Relaxed point defects in FeCo2B (Pnma)

Each is one defect in a periodic cell, named by the atoms that it adds and removes. Nearby atoms may have rearranged, and its site needn't be the most stable one. Unless it was free, the lattice is the bulk crystal's, which may come from another functional.

Si in place of one Fe atom (B24Co48Fe23Si, net moment 129.6 μB), relaxed in r2SCAN:
96
Lattice="-5.2559 -6.5226 -4.4399 -5.2559 6.5226 -4.4399 0 0 -13.3196" pbc="T T T"
Fe -7.983 -1.625 -19.425
Co -9.558 0.329 -19.235
Co -6.937 -3.616 -18.466
Co -6.931 0.341 -18.434
Co -6.931 2.92 -18.434
B -8.455 1.631 -18.106
B -7.278 -1.664 -17.395
Si -5.223 -4.892 -17.292
Fe -5.145 1.631 -17.197
Co -8.798 -0.355 -17.05
Co -6.146 -2.975 -16.258
Co -6.185 -0.36 -16.226
Co -6.185 3.622 -16.226
Fe -7.767 1.631 -16.08
B -4.666 -1.654 -15.879
B -4.666 4.916 -15.879
B -5.813 -4.892 -15.183
B -5.836 1.631 -15.176
Fe -7.968 -1.655 -14.999
Fe -2.727 -1.636 -14.986
Co -4.303 -3.591 -14.795
Co -9.567 0.336 -14.848
Co -4.309 0.341 -14.849
Co -4.309 2.921 -14.849
Co -6.927 -3.604 -14.003
Co -6.942 0.336 -14.009
Co -1.681 0.355 -14.026
Co -6.942 2.925 -14.009
Fe -5.356 -1.621 -13.852
Fe -5.356 4.882 -13.852
B -8.461 1.631 -13.684
B -3.209 1.631 -13.676
B -7.298 -1.629 -12.962
B -2.022 -1.598 -12.955
Fe -5.132 -4.892 -12.754
Fe -5.152 1.631 -12.772
Co -3.542 -2.906 -12.61
Co -8.828 -0.345 -12.634
Co -3.564 -0.336 -12.633
Co -3.564 3.597 -12.633
Co -6.189 -2.915 -11.787
Co -6.198 -0.339 -11.784
Co -0.89 -0.286 -11.818
Co -6.198 3.6 -11.784
Fe -7.788 1.631 -11.652
Fe -2.523 1.631 -11.632
B -4.665 -1.622 -11.445
B -4.665 4.883 -11.445
B -5.837 -4.892 -10.737
B -5.853 1.631 -10.738
Fe -7.997 -1.625 -10.555
Fe -2.712 -1.606 -10.56
Co -4.311 -3.597 -10.408
Co -9.593 0.349 -10.43
Co -4.317 0.344 -10.41
Co -4.317 2.917 -10.41
Co -6.956 -3.599 -9.574
Co -6.97 0.348 -9.568
Co -1.671 0.343 -9.563
Co -6.97 2.913 -9.568
Fe -5.374 -1.62 -9.425
Fe -5.374 4.881 -9.425
B -8.514 1.631 -9.205
B -3.204 1.631 -9.24
B -7.323 -1.599 -8.518
B -2.042 -1.632 -8.522
Fe -5.151 -4.892 -8.358
Fe -5.152 1.631 -8.338
Co -3.572 -2.916 -8.194
Co -8.863 -0.309 -8.186
Co -3.564 -0.339 -8.191
Co -3.564 3.6 -8.191
Co -6.209 -2.91 -7.368
Co -6.203 -0.332 -7.346
Co -0.933 -0.346 -7.347
Co -6.203 3.593 -7.346
Fe -7.781 1.631 -7.185
Fe -2.515 1.631 -7.214
B -4.679 -1.627 -7.028
B -4.679 4.888 -7.028
B -5.874 -4.892 -6.376
B -5.835 1.631 -6.301
Fe -2.741 -1.637 -6.115
Co -4.337 -3.611 -5.99
Co -4.316 0.342 -5.97
Co -4.316 2.919 -5.97
Co -1.7 0.338 -5.134
Fe -5.361 -1.629 -5.006
Fe -5.361 4.89 -5.006
B -3.22 1.631 -4.802
B -2.067 -1.663 -4.078
Co -3.607 -2.952 -3.746
Co -3.578 -0.361 -3.75
Co -3.578 3.622 -3.75
Co -0.953 -0.351 -2.928
Fe -2.544 1.631 -2.786

Si in place of one Co atom (B24Co47Fe24Si, net moment 130.6 μB), relaxed in r2SCAN:
96
Lattice="-5.2559 -6.5226 -4.4399 -5.2559 6.5226 -4.4399 0 0 -13.3196" pbc="T T T"
Fe -7.987 -1.66 -19.409
Si -9.503 0.351 -19.364
Co -6.933 2.932 -18.457
Co -6.946 -3.608 -18.445
Co -6.894 0.362 -18.442
B -8.444 1.664 -18.049
B -7.303 -1.614 -17.386
Fe -5.152 -4.877 -17.234
Co -8.873 -0.328 -17.177
Fe -5.145 1.63 -17.209
Co -6.196 -2.925 -16.225
Co -6.189 -0.347 -16.221
Co -6.218 3.594 -16.221
Fe -7.78 1.605 -16.06
B -4.669 -1.641 -15.897
B -4.66 4.81 -15.933
B -5.903 -4.863 -15.205
B -5.838 1.616 -15.18
Fe -7.997 -1.612 -15.021
Fe -2.733 -1.635 -14.981
Co -4.309 -3.686 -14.859
Co -9.569 0.337 -14.872
Co -4.319 2.906 -14.852
Co -4.315 0.326 -14.844
Co -6.967 -3.586 -14.012
Co -6.939 0.334 -14.001
Co -1.679 0.334 -13.987
Co -6.948 2.912 -14.01
Fe -5.356 -1.652 -13.868
Fe -5.393 4.898 -13.911
B -8.472 1.622 -13.683
B -3.215 1.62 -13.68
B -7.304 -1.625 -12.978
B -2.034 -1.606 -12.935
Fe -5.167 -4.869 -12.773
Fe -5.151 1.632 -12.766
Co -3.56 -2.925 -12.63
Co -8.828 -0.336 -12.629
Co -3.58 -0.344 -12.625
Co -3.575 3.617 -12.639
Co -6.202 -2.914 -11.79
Co -6.197 -0.344 -11.789
Co -6.197 3.613 -11.8
Co -0.879 -0.343 -11.743
Fe -2.548 1.626 -11.651
Fe -7.784 1.63 -11.647
B -4.669 -1.636 -11.454
B -4.675 4.917 -11.486
B -5.841 -4.898 -10.753
B -5.85 1.633 -10.742
Fe -7.982 -1.623 -10.555
Fe -2.737 -1.619 -10.551
Co -4.319 -3.601 -10.411
Co -9.572 0.336 -10.393
Co -4.329 0.347 -10.407
Co -4.328 2.927 -10.416
Co -6.933 -3.605 -9.575
Co -6.946 0.34 -9.562
Co -6.941 2.922 -9.567
Co -1.74 0.365 -9.549
Fe -5.359 -1.628 -9.423
Fe -5.359 4.9 -9.438
B -8.464 1.625 -9.238
B -3.239 1.649 -9.224
B -7.299 -1.629 -8.524
B -2.05 -1.624 -8.529
Fe -5.151 -4.897 -8.337
Fe -5.158 1.635 -8.324
Co -3.568 -2.921 -8.191
Co -3.587 -0.345 -8.18
Co -3.575 3.613 -8.19
Co -8.82 -0.347 -8.132
Co -0.952 -0.332 -7.358
Co -6.195 -2.925 -7.348
Co -6.195 -0.349 -7.342
Co -6.185 3.618 -7.349
Fe -2.53 1.633 -7.205
Fe -7.723 1.654 -7.245
B -4.67 -1.641 -7.005
B -4.664 4.903 -7
B -5.836 -4.9 -6.302
B -5.827 1.636 -6.294
Fe -2.73 -1.632 -6.113
Co -4.315 -3.603 -5.969
Co -4.31 0.342 -5.961
Co -4.306 2.925 -5.971
Co -1.69 0.34 -5.13
Fe -5.363 -1.632 -4.982
Fe -5.355 4.891 -4.971
B -3.207 1.635 -4.788
B -2.039 -1.629 -4.085
Co -3.545 3.584 -3.753
Co -3.567 -2.919 -3.746
Co -3.568 -0.346 -3.746
Co -0.938 -0.341 -2.905
Fe -2.52 1.619 -2.754

Si in place of one B atom (B23Co48Fe24Si, net moment 132.6 μB), relaxed in r2SCAN:
96
Lattice="-5.2559 -6.5226 -4.4399 -5.2559 6.5226 -4.4399 0 0 -13.3196" pbc="T T T"
Fe -8 -1.575 -19.437
Co -9.715 0.312 -19.368
Co -6.963 -3.594 -18.476
Co -6.724 0.277 -18.422
Co -6.724 2.984 -18.422
Si -8.411 1.631 -18.174
B -7.294 -1.601 -17.429
Fe -5.179 -4.892 -17.223
Fe -5.105 1.631 -17.154
Co -8.817 -0.358 -17.077
Co -6.271 -2.909 -16.262
Co -6.195 -0.351 -16.183
Co -6.195 3.612 -16.183
B -4.69 -1.648 -15.907
Fe -7.769 1.631 -15.946
B -4.69 4.91 -15.907
B -5.915 -4.892 -15.209
B -5.811 1.631 -15.139
Fe -2.744 -1.686 -14.997
Fe -8.001 -1.618 -14.988
Co -4.459 -3.573 -14.928
Co -9.587 0.34 -14.852
Co -4.295 0.333 -14.846
Co -4.295 2.929 -14.846
Co -6.976 -3.592 -14.016
Co -6.94 0.34 -13.978
Co -1.707 0.333 -14.036
Co -6.94 2.922 -13.978
Fe -5.362 -1.63 -13.859
Fe -5.362 4.891 -13.859
B -8.477 1.631 -13.668
B -3.215 1.631 -13.675
B -2.038 -1.66 -12.989
B -7.304 -1.626 -12.964
Fe -5.252 -4.892 -12.773
Fe -5.145 1.631 -12.767
Co -3.561 -2.904 -12.637
Co -8.83 -0.339 -12.628
Co -3.566 -0.348 -12.628
Co -3.566 3.61 -12.628
Co -6.211 -2.912 -11.786
Co -1.015 -0.352 -11.822
Co -6.194 -0.342 -11.779
Co -6.194 3.604 -11.779
Fe -2.561 1.631 -11.654
Fe -7.777 1.631 -11.646
B -4.673 -1.639 -11.467
B -4.673 4.9 -11.467
B -5.853 -4.892 -10.731
B -5.841 1.631 -10.746
Fe -7.984 -1.618 -10.55
Fe -2.745 -1.644 -10.548
Co -4.331 -3.601 -10.412
Co -4.322 0.339 -10.41
Co -9.569 0.353 -10.421
Co -4.322 2.923 -10.41
Co -6.946 -3.598 -9.566
Co -6.941 0.348 -9.569
Co -1.72 0.331 -9.577
Co -6.941 2.913 -9.569
Fe -5.359 -1.626 -9.43
Fe -5.359 4.888 -9.43
B -8.476 1.631 -9.22
B -3.223 1.631 -9.238
B -7.291 -1.619 -8.522
B -2.048 -1.635 -8.525
Fe -5.158 -4.892 -8.335
Fe -5.145 1.631 -8.343
Co -3.574 -2.922 -8.188
Co -8.817 -0.323 -8.197
Co -3.573 -0.348 -8.187
Co -3.573 3.609 -8.187
Co -6.171 -0.337 -7.363
Co -6.171 3.598 -7.363
Co -6.195 -2.912 -7.35
Co -0.955 -0.349 -7.346
Fe -7.745 1.631 -7.231
Fe -2.526 1.631 -7.213
B -4.664 -1.632 -7.002
B -4.664 4.894 -7.002
B -5.846 -4.892 -6.312
B -5.804 1.631 -6.314
Fe -2.728 -1.644 -6.11
Co -4.313 -3.614 -5.981
Co -4.282 0.335 -5.966
Co -4.282 2.927 -5.966
Co -1.69 0.336 -5.127
Fe -5.327 -1.674 -4.97
Fe -5.327 4.935 -4.97
B -3.205 1.631 -4.796
B -2.035 -1.642 -4.082
Co -3.561 -2.939 -3.757
Co -3.562 -0.359 -3.745
Co -3.562 3.62 -3.745
Co -0.939 -0.349 -2.91
Fe -2.518 1.631 -2.777
